Relaxed surfaces of YNi2Zn3 (P6/mmm)

Miller indices refer to the conventional cell with roughly a = 5.0 Å, c = 4.0 Å. A slab's termination, or an adsorbate's site, needn't be the most stable one. Unless it was free, the lattice is the bulk crystal's, which may come from another functional.

A (10-10) slab (8 Ni, 4 Y and 12 Zn atoms), relaxed in PBEsol with the first 12 atoms held:
24
Lattice="4.01 0 0 0 5.0517 0 0 0 31.3414" pbc="T T F"
Ni 0 0 12.025
Zn 2.005 1.263 12.754
Zn 2.005 3.789 12.754
Ni 0 2.526 13.483
Y 0 0 14.942
Zn 2.005 2.526 14.942
Ni 0 2.526 16.4
Zn 2.005 1.263 17.129
Zn 2.005 3.789 17.129
Ni 0 0 17.858
Zn 2.005 0 19.316
Y 0 2.526 19.316
Ni 0 2.526 8.085
Zn 2.005 1.257 8.294
Zn 2.005 3.794 8.294
Ni 0 0 9.038
Zn 2.005 0 10.533
Y 0 2.526 10.603
Ni 0 0 20.781
Zn 2.005 1.269 21.486
Zn 2.005 3.783 21.486
Ni 0 2.526 22.241
Y 0 0 23.512
Zn 2.005 2.526 23.72

A (11-20) slab (10 Ni, 5 Y and 15 Zn atoms), relaxed in PBEsol with the first 12 atoms held:
30
Lattice="4.01 0 0 0 8.7499 0 0 0 26.6664" pbc="T T F"
Zn 2.005 2.187 11.439
Zn 2.005 6.562 11.439
Y 0 0 12.702
Ni 0 2.917 12.702
Zn 2.005 4.375 12.702
Ni 0 5.833 12.702
Zn 2.005 2.187 13.965
Zn 2.005 6.562 13.965
Zn 2.005 0 15.228
Ni 0 1.458 15.228
Y 0 4.375 15.228
Ni 0 7.292 15.228
Zn 2.005 4.375 7.574
Y 0 0 7.854
Ni 0 3.066 7.937
Ni 0 5.684 7.937
Zn 2.005 2.133 8.803
Zn 2.005 6.617 8.803
Ni 0 1.441 10.141
Ni 0 7.309 10.141
Zn 2.005 0 10.214
Y 0 4.375 10.225
Zn 2.005 2.228 16.459
Zn 2.005 6.522 16.459
Y 0 0 17.665
Ni 0 2.935 17.712
Ni 0 5.815 17.712
Zn 2.005 4.375 17.915
Zn 2.005 2.005 18.945
Zn 2.005 6.745 18.945

A (11-21) slab (20 Ni, 10 Y and 30 Zn atoms), relaxed in PBEsol:
60
Lattice="8.7499 0 0 0 9.4785 0 0 0 25.9861" pbc="T T F"
Zn 0 8.95 7.815
Zn 2.16 0.354 8.664
Zn 6.589 0.354 8.664
Zn 2.351 5.082 8.695
Zn 6.399 5.082 8.695
Y 0 2.733 8.799
Y 4.375 7.51 8.802
Ni 2.891 2.768 8.925
Ni 5.859 2.768 8.925
Ni 1.534 7.469 8.892
Ni 7.216 7.469 8.892
Zn 4.375 0.997 9.711
Zn 0 5.752 9.71
Ni 1.41 4.013 10.797
Ni 7.34 4.013 10.797
Ni 2.955 8.757 10.822
Ni 5.795 8.757 10.822
Zn 2.192 1.628 10.885
Zn 6.558 1.628 10.885
Y 4.375 4.059 10.855
Zn 2.187 6.367 10.897
Zn 6.563 6.367 10.897
Y 0 8.797 10.856
Zn 0 2.337 11.943
Zn 4.375 7.074 11.948
Ni 1.459 0.644 12.987
Ni 7.291 0.644 12.987
Y 4.375 0.653 12.999
Zn 2.187 3.015 12.993
Zn 6.562 3.015 12.993
Y 0 5.377 12.987
Ni 2.916 5.386 13
Ni 5.834 5.386 13
Zn 2.187 7.754 12.993
Zn 6.562 7.754 12.993
Zn 4.375 3.693 14.043
Zn 0 8.434 14.038
Y 0 1.971 15.131
Zn 2.183 4.402 15.101
Zn 6.567 4.402 15.101
Y 4.375 6.712 15.13
Zn 2.188 9.142 15.089
Zn 6.562 9.142 15.089
Ni 2.965 2.017 15.189
Ni 5.785 2.017 15.189
Ni 1.42 6.752 15.164
Ni 7.33 6.752 15.164
Zn 4.375 0.278 16.276
Zn 0 5.033 16.276
Ni 1.484 3.263 17.061
Ni 7.266 3.263 17.061
Ni 2.841 8.04 17.094
Ni 5.908 8.04 17.094
Y 4.375 3.298 17.187
Y 0 7.999 17.184
Zn 2.024 0.948 17.291
Zn 6.725 0.948 17.291
Zn 2.214 5.677 17.322
Zn 6.535 5.677 17.322
Zn 4.375 6.559 18.171

A (21-30) slab (14 Ni, 7 Y and 21 Zn atoms), relaxed in PBEsol with the first 15 atoms held:
42
Lattice="4.01 0 0 0 13.3656 0 0 0 26.3238" pbc="T T F"
Zn 2.005 5.251 11.233
Zn 2.005 11.934 11.233
Ni 0 3.819 11.508
Y 0 0.955 12.06
Zn 2.005 7.638 12.06
Ni 0 11.456 12.611
Zn 2.005 3.341 12.886
Zn 2.005 10.024 12.886
Ni 0 8.592 13.162
Y 0 5.728 13.713
Zn 2.005 12.411 13.713
Ni 0 2.864 14.264
Zn 2.005 1.432 14.54
Zn 2.005 8.115 14.54
Ni 0 0 14.815
Zn 2.005 8.996 7.857
Zn 2.005 2.556 7.986
Ni 0 10.297 8.033
Ni 0 7.794 8.482
Zn 2.005 11.431 8.678
Y 0 4.799 8.857
Ni 0 1.908 9.379
Zn 2.005 0.449 9.477
Zn 2.005 7.065 9.495
Ni 0 12.387 9.788
Zn 2.005 2.831 10.457
Y 0 9.538 10.472
Ni 0 6.643 10.922
Zn 2.005 3.816 15.363
Y 0 10.504 15.35
Ni 0 7.653 15.949
Zn 2.005 6.207 16.148
Zn 2.005 12.851 16.177
Ni 0 4.779 16.473
Y 0 1.938 16.954
Zn 2.005 8.591 17.117
Ni 0 12.355 17.54
Ni 0 9.628 17.837
Zn 2.005 4.278 17.886
Zn 2.005 10.971 18.001
Y 0 6.715 18.412
Zn 2.005 0.143 18.566

A (20-21) slab (24 Ni, 12 Y and 36 Zn atoms), relaxed in PBEsol:
72
Lattice="5.0517 0 0 0 18.2715 0 0 0 26.822" pbc="T T F"
Y 0 18.153 7.911
Zn 2.526 1.753 8.506
Ni 2.526 4.164 8.584
Zn 1.252 6.319 8.569
Zn 3.8 6.319 8.569
Zn 0 10.87 8.568
Ni 0 13.276 8.565
Zn 1.286 15.438 8.584
Zn 3.765 15.438 8.584
Ni 2.526 17.544 8.979
Ni 0 8.315 9.169
Y 0 3.481 9.579
Y 2.526 12.639 9.57
Ni 2.526 7.773 10.14
Ni 0 16.903 10.235
Zn 1.275 0.736 10.546
Zn 3.777 0.736 10.546
Zn 1.264 9.844 10.515
Zn 3.787 9.844 10.515
Zn 2.526 5.357 10.588
Zn 0 14.479 10.583
Ni 2.526 2.853 10.844
Ni 0 11.959 10.831
Y 0 7.025 11.492
Y 2.526 16.179 11.493
Ni 0 2.141 12.131
Ni 2.526 11.259 12.068
Zn 2.526 8.796 12.438
Zn 1.263 4.228 12.461
Zn 3.789 4.228 12.461
Zn 1.263 13.358 12.453
Zn 3.789 13.358 12.453
Zn 0 17.96 12.477
Ni 2.526 6.339 12.788
Ni 0 15.473 12.792
Y 2.526 1.432 13.416
Y 0 10.554 13.406
Ni 0 5.647 14.034
Ni 2.526 14.785 14.03
Zn 2.526 12.298 14.345
Zn 0 3.191 14.384
Zn 1.263 7.758 14.361
Zn 3.789 7.758 14.361
Zn 1.263 16.9 14.369
Zn 3.789 16.9 14.369
Ni 2.526 9.845 14.691
Ni 0 0.728 14.754
Y 2.526 4.962 15.33
Y 0 14.079 15.329
Ni 2.526 0.027 15.991
Ni 0 9.134 15.978
Zn 0 6.629 16.234
Zn 2.526 15.779 16.239
Zn 1.261 2.142 16.307
Zn 3.79 2.142 16.307
Zn 1.251 11.25 16.276
Zn 3.801 11.25 16.276
Ni 2.526 13.355 16.587
Ni 0 4.213 16.682
Y 2.526 8.505 17.243
Y 0 17.618 17.252
Ni 2.526 3.671 17.653
Ni 0 12.713 17.843
Ni 0 7.822 18.238
Zn 1.24 14.82 18.238
Zn 3.812 14.82 18.238
Zn 2.526 1.116 18.254
Zn 1.274 5.667 18.253
Zn 3.778 5.667 18.253
Zn 0 10.233 18.316
Ni 2.526 16.981 18.257
Y 2.526 12.105 18.911

A (30-31) slab (32 Ni, 16 Y and 48 Zn atoms), relaxed in PBEsol:
96
Lattice="10.1035 0 0 2.5259 12.8009 0 0 0 26.264" pbc="T T F"
Zn 2.527 1.801 7.699
Zn 8.848 10.113 8.293
Zn 11.359 10.111 8.296
Zn 3.8 10.168 8.302
Zn 6.3 10.165 8.298
Y 5.081 3.746 8.564
Y 10.073 3.742 8.565
Ni 2.536 8.04 8.634
Ni 7.568 8.032 8.636
Ni 5.054 12.218 8.635
Ni 10.105 12.094 8.734
Zn 2.526 5.677 8.925
Zn 7.577 5.651 8.916
Zn 6.352 1.168 9.588
Zn 8.802 1.166 9.596
Ni 2.525 3.291 9.643
Ni 2.501 11.834 9.619
Ni 7.6 11.838 9.61
Zn 1.239 1.125 9.727
Zn 3.815 1.128 9.723
Ni 7.579 3.292 9.731
Y 5.05 7.509 9.731
Y 10.105 7.496 9.73
Zn 7.569 9.505 10.437
Zn 2.532 9.501 10.451
Ni 5.065 2.767 11.046
Ni 10.089 2.764 11.05
Zn 1.271 4.918 11.075
Zn 3.781 4.921 11.074
Zn 6.316 4.93 11.085
Zn 8.836 4.926 11.086
Ni 2.526 7.058 11.081
Ni 7.577 7.059 11.062
Y 5.05 11.287 11.099
Y 10.104 11.266 11.117
Zn 5.096 0.39 11.734
Zn 10.063 0.381 11.736
Y 2.527 2.285 12.447
Ni 7.578 10.82 12.448
Y 7.579 2.285 12.451
Ni 5.049 6.555 12.457
Ni 10.102 6.551 12.452
Zn 3.788 8.666 12.474
Zn 6.315 8.672 12.451
Zn 8.836 8.667 12.454
Zn 11.368 8.66 12.476
Ni 2.525 10.805 12.47
Zn 5.042 4.158 13.131
Zn 10.113 4.157 13.133
Ni 5.053 1.764 13.812
Ni 10.106 1.76 13.807
Y 2.525 6.03 13.817
Y 7.576 6.03 13.813
Ni 5.052 10.311 13.794
Ni 10.103 10.296 13.815
Zn 8.845 12.449 13.81
Zn 11.366 12.444 13.813
Zn 3.789 12.45 13.79
Zn 6.313 12.456 13.788
Zn 5.092 7.935 14.528
Zn 10.06 7.925 14.53
Y 7.578 9.85 15.147
Ni 2.526 1.257 15.183
Ni 7.578 1.256 15.202
Zn 1.271 3.394 15.19
Zn 3.78 3.398 15.189
Zn 6.319 3.389 15.178
Zn 8.839 3.385 15.179
Ni 10.09 5.549 15.218
Ni 5.066 5.552 15.214
Y 2.527 9.83 15.165
Zn 5.046 11.615 15.813
Zn 10.112 11.611 15.827
Y 5.05 0.819 16.534
Y 10.105 0.806 16.533
Ni 7.576 5.023 16.533
Zn 3.813 7.19 16.537
Zn 11.34 7.187 16.541
Ni 2.527 5.024 16.621
Ni 5.077 9.282 16.645
Zn 6.353 7.15 16.668
Zn 8.803 7.147 16.676
Ni 10.081 9.278 16.654
Zn 2.525 2.639 17.339
Zn 7.579 2.664 17.348
Ni 7.576 9.022 17.53
Ni 2.516 0.275 17.63
Ni 7.587 0.284 17.628
Ni 2.523 8.898 17.629
Y 5.083 4.574 17.699
Y 10.074 4.57 17.7
Zn 3.777 10.948 17.962
Zn 6.322 11.005 17.968
Zn 8.833 11.003 17.971
Zn 11.381 10.951 17.966
Zn 2.525 6.514 18.565

A (21-31) slab (28 Ni, 14 Y and 42 Zn atoms), relaxed in PBEsol with the first 30 atoms held:
84
Lattice="6.4498 0 0 -0.4339 17.9771 0 0 0 26.0009" pbc="T T F"
Ni 0.515 3.406 11.217
Ni 3.523 12.394 11.217
Zn 4.729 2.365 11.472
Zn 1.287 11.353 11.472
Ni 2.493 1.324 11.727
Ni 5.501 10.313 11.727
Zn 2.751 3.737 12.236
Y 1.03 8.231 12.236
Zn 4.255 8.231 12.236
Zn 5.758 12.725 12.236
Zn 0.813 17.22 12.236
Y 4.038 17.22 12.236
Ni 3.008 6.149 12.746
Ni 6.016 15.138 12.746
Zn 0.772 5.109 13
Zn 3.78 14.097 13
Ni 4.986 4.068 13.255
Ni 1.544 13.056 13.255
Y 0.515 1.986 13.765
Zn 3.74 1.986 13.765
Zn 5.244 6.48 13.765
Zn 0.298 10.975 13.765
Y 3.523 10.975 13.765
Zn 1.802 15.469 13.765
Ni 5.501 8.893 14.274
Ni 2.059 17.882 14.274
Zn 3.265 7.852 14.529
Zn -0.177 16.841 14.529
Ni 1.03 6.811 14.784
Ni 4.038 15.8 14.784
Zn 3.115 0.041 7.717
Zn 4.789 4.504 7.798
Y -0.421 17.825 7.865
Zn 2.736 5.814 8.388
Zn 5.844 14.698 8.432
Ni 1.491 15.87 8.388
Ni 4.976 6.735 8.504
Ni 0.471 4.869 8.853
Ni 3.498 13.789 8.877
Zn 5.784 2.687 9.073
Zn 0.805 7.334 9.083
Zn 2.16 11.816 9.129
Zn 3.797 16.186 9.13
Y 2.476 2.718 9.229
Y 5.43 11.714 9.299
Ni 4.513 0.625 9.678
Ni 1.003 9.652 9.845
Zn 5.264 8.642 9.88
Zn 1.835 17.589 10.018
Ni 3.035 7.601 10.111
Ni 6.019 16.562 10.19
Zn 0.263 1.009 10.717
Zn 1.779 5.54 10.726
Y 4.976 5.459 10.736
Zn 3.257 9.98 10.673
Y 1.52 14.434 10.717
Zn 4.786 14.499 10.742
Y 3.017 4.777 15.222
Zn 4.714 0.252 15.345
Zn 6.224 4.679 15.255
Zn 1.298 9.193 15.288
Zn 2.764 13.686 15.266
Y 6.037 13.734 15.273
Ni 4.959 2.636 15.836
Ni 1.558 11.609 15.833
Zn 5.739 10.569 15.99
Ni 0.548 0.585 16.147
Zn 2.729 1.662 16.173
Ni 3.495 9.516 16.378
Y 2.087 16.48 16.718
Y 5.551 7.471 16.755
Zn 0.684 2.879 16.935
Zn 2.285 7.379 16.939
Zn 3.805 11.984 16.864
Zn 5.334 16.483 16.868
Ni 1.043 5.322 17.125
Ni 4.053 14.421 17.135
Ni 2.897 3.718 17.483
Zn 5.158 4.447 17.54
Zn 1.827 13.411 17.63
Ni 6.118 12.252 17.656
Y 1.584 10.287 18.149
Zn -0.279 14.573 18.217
Zn 4.924 10.126 18.3
